Relaxed surfaces of GdPr5O8 (P3m1)

Miller indices refer to the conventional cell with roughly a = 3.9 Å, c = 18.7 Å. A slab's termination, or an adsorbate's site, needn't be the most stable one. Unless it was free, the lattice is the bulk crystal's, which may come from another functional.

A (0001) slab (2 Gd, 16 O and 10 Pr atoms), relaxed in r2SCAN with the first 12 atoms held:
28
Lattice="3.8916 0 0 0 6.7478 0 0 0 30.7162" pbc="T T F"
O 1.946 3.357 12.23
O 0 6.731 12.23
Pr 0 2.234 13.76
Pr 1.946 5.608 13.76
O 1.946 1.108 14.397
O 0 4.482 14.397
O 0 2.234 16.167
O 1.946 5.608 16.167
Pr 1.946 1.108 16.833
Pr 0 4.482 16.833
O 1.946 3.359 18.32
O 0 6.733 18.32
Gd 0 2.213 7.803
Gd 1.946 5.587 7.803
O 1.946 1.1 8.316
O 0 4.473 8.316
O 0 2.224 10.076
O 1.946 5.598 10.076
Pr 1.946 1.098 10.734
Pr 0 4.472 10.734
Pr 0 2.237 19.83
Pr 1.946 5.611 19.83
O 1.946 1.111 20.482
O 0 4.485 20.482
O 0 2.234 22.256
O 1.946 5.608 22.256
Pr 1.946 1.122 22.887
Pr 0 4.496 22.887

A (11-20) slab (12 Gd, 96 O and 60 Pr atoms), relaxed in r2SCAN:
168
Lattice="6.7478 0 0 -0.063 37.293 0 0 0 25.2889" pbc="T T F"
O 2.519 3.865 7.626
O 4.176 14.166 7.595
Pr 4.098 16.476 7.616
O 2.487 22.512 7.626
O 4.144 32.813 7.595
Pr 4.066 35.123 7.616
O 4.47 8.253 7.701
O 2.234 9.927 7.66
O 4.439 26.9 7.701
O 2.202 28.573 7.66
Gd 2.604 1.692 7.844
Pr 2.253 7.64 7.809
O 1.941 15.849 7.751
Gd 2.573 20.338 7.844
Pr 2.221 26.287 7.809
O 1.909 34.495 7.751
Pr 4.497 10.581 7.864
Pr 1.94 13.552 7.884
Pr 4.465 29.227 7.864
Pr 1.908 32.199 7.884
Pr 4.765 4.526 7.963
Pr 4.733 23.173 7.963
O 4.669 2.187 8.068
O 0.049 5.998 8.145
O 6.619 12.094 8.129
O 4.637 20.833 8.068
O 0.018 24.645 8.145
O 6.588 30.74 8.129
Pr 1.34 4.55 9.538
O 3.53 5.996 9.503
O 3.265 12.053 9.518
Pr 5.39 13.623 9.53
O 5.389 16.043 9.51
Pr 1.308 23.196 9.538
O 3.499 24.643 9.503
O 3.233 30.7 9.518
Pr 5.359 32.269 9.53
O 5.358 34.689 9.51
O 1.329 2.088 9.645
Pr 5.633 7.541 9.622
Pr 1.103 10.609 9.625
O 1.297 20.734 9.645
Pr 5.601 26.188 9.622
Pr 1.071 29.255 9.625
O 1.199 8.197 9.693
O 5.566 9.934 9.72
Pr 0.944 16.647 9.672
O 1.167 26.844 9.693
O 5.535 28.581 9.72
Pr 0.913 35.294 9.672
Gd 5.817 1.58 9.82
O 0.954 14.231 9.796
Gd 5.786 20.226 9.82
O 0.923 32.878 9.796
O 5.825 3.876 9.865
O 5.793 22.522 9.865
Gd 2.39 1.593 11.649
O 2.387 3.906 11.602
O 4.494 8.191 11.636
O 4.327 14.251 11.573
Pr 4.322 16.679 11.579
Gd 2.358 20.239 11.649
O 2.356 22.553 11.602
O 4.463 26.838 11.636
O 4.296 32.898 11.573
Pr 4.29 35.325 11.579
O 4.625 2.11 11.739
Pr 2.234 7.571 11.732
O 2.205 9.962 11.658
Pr 4.468 10.613 11.709
O 2.048 16.055 11.713
O 4.594 20.756 11.739
Pr 2.202 26.217 11.732
O 2.174 28.609 11.658
Pr 4.437 29.26 11.709
O 2.016 34.701 11.713
Pr 4.646 4.563 11.768
O 0.058 6.088 11.796
O 6.656 12.093 11.799
Pr 2.056 13.629 11.776
Pr 4.615 23.21 11.768
O 0.026 24.735 11.796
O 6.624 30.74 11.799
Pr 2.024 32.275 11.776
O 1.251 2.11 13.55
Pr 1.272 4.563 13.521
O 3.432 6.088 13.493
O 3.282 12.093 13.49
Pr 5.429 13.629 13.513
O 1.22 20.756 13.55
Pr 1.241 23.21 13.521
O 3.4 24.735 13.493
O 3.25 30.74 13.49
Pr 5.398 32.275 13.513
Gd 5.764 1.593 13.64
Pr 5.608 7.571 13.557
O 5.579 9.962 13.631
Pr 1.094 10.613 13.58
O 5.422 16.055 13.576
Gd 5.732 20.239 13.64
Pr 5.576 26.217 13.557
O 5.547 28.609 13.631
Pr 1.063 29.26 13.58
O 5.39 34.701 13.576
O 5.761 3.906 13.687
O 1.12 8.191 13.653
O 0.953 14.251 13.716
Pr 0.948 16.679 13.71
O 5.73 22.553 13.687
O 1.089 26.838 13.653
O 0.922 32.898 13.716
Pr 0.917 35.325 13.71
O 2.451 3.876 15.424
O 2.42 22.522 15.424
Gd 2.443 1.58 15.469
O 4.328 14.231 15.493
Gd 2.412 20.226 15.469
O 4.297 32.878 15.493
O 4.702 2.088 15.644
O 4.573 8.197 15.596
O 2.192 9.934 15.569
Pr 4.318 16.647 15.617
O 4.671 20.734 15.644
O 4.541 26.844 15.596
O 2.161 28.581 15.569
Pr 4.286 35.294 15.617
Pr 2.259 7.541 15.667
Pr 4.477 10.609 15.664
Pr 2.227 26.188 15.667
Pr 4.445 29.255 15.664
Pr 4.714 4.55 15.75
O 0.156 5.996 15.786
O 6.639 12.053 15.77
Pr 2.016 13.623 15.759
O 2.015 16.043 15.779
Pr 4.682 23.196 15.751
O 0.125 24.643 15.786
O 6.607 30.7 15.77
Pr 1.985 32.269 15.759
O 1.984 34.689 15.779
O 3.423 5.998 17.144
O 3.392 24.645 17.144
O 1.295 2.187 17.221
O 3.245 12.094 17.16
O 1.263 20.833 17.22
O 3.214 30.74 17.16
Pr 1.391 4.526 17.326
Pr 1.359 23.173 17.326
Gd 5.978 1.692 17.445
Pr 1.123 10.581 17.425
Pr 5.314 13.552 17.405
Gd 5.947 20.339 17.445
Pr 1.091 29.227 17.425
Pr 5.282 32.199 17.405
Pr 5.627 7.64 17.48
O 5.315 15.849 17.538
Pr 5.595 26.287 17.48
O 5.283 34.495 17.538
O 1.096 8.253 17.588
O 5.607 9.927 17.629
O 1.065 26.9 17.588
O 5.576 28.573 17.629
O 5.892 3.865 17.663
O 0.802 14.166 17.694
Pr 0.724 16.476 17.673
O 5.861 22.512 17.663
O 0.77 32.813 17.694
Pr 0.692 35.123 17.673

A (01-16) slab (10 Gd, 80 O and 50 Pr atoms, net moment 2 μB), relaxed in r2SCAN with the first 96 atoms held:
140
Lattice="7.7895 0 0 -0.0082 27.4986 0 0 0 31.1616" pbc="T T F"
O 1.932 4.707 12.046
O 5.827 4.707 12.046
O 1.93 1.585 12.115
O 5.825 1.585 12.115
O 1.94 13.789 12.147
O 5.835 13.789 12.147
O 1.938 10.671 12.211
O 5.832 10.671 12.211
O 1.92 25.978 12.168
O 5.814 25.978 12.168
O 1.935 7.559 12.269
O 5.83 7.559 12.269
O 1.944 16.658 12.352
O 5.839 16.658 12.352
Pr 3.867 27.254 12.441
Pr 7.762 27.254 12.441
Pr 3.883 8.837 12.541
Pr 7.778 8.837 12.541
Pr -0.006 17.93 12.628
Pr 3.889 17.93 12.628
Gd 1.922 24.416 13.862
Gd 5.817 24.416 13.862
Pr 1.935 5.927 14.039
Pr 5.83 5.927 14.039
Pr 1.943 15.009 14.139
Pr 5.838 15.009 14.139
O 3.868 25.596 14.238
O 7.763 25.596 14.238
O 3.883 7.185 14.332
O 7.778 7.185 14.332
O 3.88 4.063 14.401
O 7.775 4.063 14.401
O -0.004 16.266 14.433
O 3.891 16.266 14.433
O 3.878 0.957 14.454
O 7.773 0.957 14.454
O 3.888 13.149 14.497
O 7.783 13.149 14.497
O 3.886 10.037 14.555
O 7.781 10.037 14.555
O 0 19.136 14.638
O 3.894 19.136 14.638
Pr 1.931 2.233 14.727
Pr 5.826 2.233 14.727
Pr 1.939 11.314 14.827
Pr 5.833 11.314 14.827
Pr 1.945 20.408 14.914
Pr 5.84 20.408 14.914
Gd 3.873 26.893 16.148
Gd 7.767 26.893 16.148
Pr 3.886 8.404 16.325
Pr 7.781 8.404 16.325
Pr -0.001 17.487 16.424
Pr 3.894 17.487 16.424
O 1.932 0.575 16.524
O 5.827 0.575 16.524
O 1.939 9.662 16.618
O 5.833 9.662 16.618
O 1.934 3.434 16.74
O 5.829 3.434 16.74
O 1.936 6.541 16.687
O 5.831 6.541 16.687
O 1.947 18.744 16.719
O 5.841 18.744 16.719
O 1.942 12.515 16.841
O 5.837 12.515 16.841
O 1.944 15.627 16.783
O 5.839 15.627 16.783
O 1.95 21.614 16.924
O 5.845 21.614 16.924
Pr 3.882 4.71 17.013
Pr 7.777 4.71 17.013
Pr 3.889 13.792 17.113
Pr 7.784 13.792 17.113
Pr 0.001 22.886 17.2
Pr 3.895 22.886 17.2
Gd 1.937 1.873 18.434
Gd 5.831 1.873 18.434
Pr 1.942 10.882 18.611
Pr 5.837 10.882 18.611
Pr 1.95 19.965 18.71
Pr 5.844 19.965 18.71
O 3.883 3.053 18.81
O 7.777 3.053 18.81
O 3.889 12.14 18.904
O 7.784 12.14 18.904
O 3.885 5.912 19.025
O 7.78 5.912 19.025
O 3.887 9.018 18.973
O 7.782 9.018 18.973
O 0.002 21.222 19.004
O 3.897 21.222 19.004
O -0.002 14.993 19.127
O 3.892 14.993 19.127
O 0 18.104 19.069
O 3.895 18.104 19.069
O 1.938 11.355 7.877
O 5.833 11.362 7.88
Pr 3.882 12.61 8.11
Pr 7.784 12.61 8.11
Pr 1.938 9.912 9.672
Pr 5.833 9.916 9.673
O 3.88 4.981 10.038
O 7.775 4.981 10.038
O 3.885 8.245 10.025
O 7.778 8.245 10.025
O 3.884 11.191 9.969
O 7.781 11.191 9.969
O 3.894 14.03 9.993
O 7.778 14.03 9.993
Pr 1.932 6.259 10.303
Pr 5.827 6.26 10.304
Pr 1.941 15.346 10.353
Pr 5.835 15.348 10.358
Pr 3.88 3.42 11.756
Pr 7.775 3.42 11.756
Pr 3.888 12.505 11.877
Pr 7.783 12.505 11.877
Pr 1.937 7.183 19.258
Pr 5.832 7.183 19.258
Pr 1.945 16.281 19.416
Pr 5.839 16.281 19.416
Gd 3.88 4.376 20.695
Gd 7.775 4.376 20.695
Pr -0.002 13.421 20.865
Pr 3.893 13.421 20.865
O 1.94 5.579 21.078
O 5.835 5.579 21.078
O 1.941 11.368 21.133
O 5.835 11.368 21.133
O 1.945 14.686 21.13
O 5.839 14.686 21.13
O 1.945 8.423 21.194
O 5.84 8.423 21.194
Pr -0.003 9.69 21.486
Pr 3.892 9.69 21.486
Gd 1.954 6.963 22.883
Gd 5.849 6.963 22.883
O -0.002 8.057 23.164
O 3.893 8.057 23.164

A (01-13) slab (4 Gd, 32 O and 20 Pr atoms), relaxed in r2SCAN with the first 24 atoms held:
56
Lattice="3.8916 0 0 -1.9458 21.2316 0 0 0 26.3896" pbc="T T F"
O 1.946 5.161 10.844
Pr 1.946 13.569 11.428
Pr 0 20.527 11.479
Gd 0 6.161 11.584
O 0 1.176 11.734
O 0 15.446 11.685
Pr 0 10.315 11.915
Pr 1.946 3.013 12.013
Pr 1.946 17.289 11.96
O 1.946 11.434 12.591
O 0 18.412 12.63
O 0 4.135 12.683
O 1.946 14.086 13.706
O 0 6.774 13.807
O 0 21.042 13.758
Pr 0 0.909 14.442
Pr 0 15.183 14.391
Gd 1.946 7.774 14.547
O 1.946 17.059 14.648
O 1.946 2.789 14.697
Pr 1.946 11.929 14.878
Pr 0 18.902 14.923
Pr 0 4.627 14.976
O 0 13.048 15.554
O 1.946 10.85 7.829
O 0 17.745 7.89
O 0 3.519 8.085
Pr 0 11.92 8.488
Pr 1.946 18.848 8.538
Gd 1.946 4.481 8.648
Pr 1.946 8.761 8.869
O 1.946 13.977 8.896
O 0 20.92 8.942
Pr 0 15.69 9.049
Pr 0 1.398 9.13
O 0 9.795 9.624
O 1.946 16.807 9.717
O 1.946 2.51 9.792
O 0 12.433 10.736
O 1.946 19.401 10.789
O 1.946 20.046 15.616
O 1.946 5.767 15.664
O 0 15.717 16.62
O 0 1.416 16.683
O 1.946 8.377 16.742
Pr 1.946 16.823 17.291
Pr 1.946 2.509 17.362
O 0 4.253 17.521
Gd 0 9.281 17.466
O 0 18.554 17.474
Pr 1.946 6.25 17.913
Pr 0 13.683 17.865
Pr 1.946 20.585 17.862
O 1.946 0.472 18.511
O 0 7.351 18.526
O 1.946 14.784 18.458
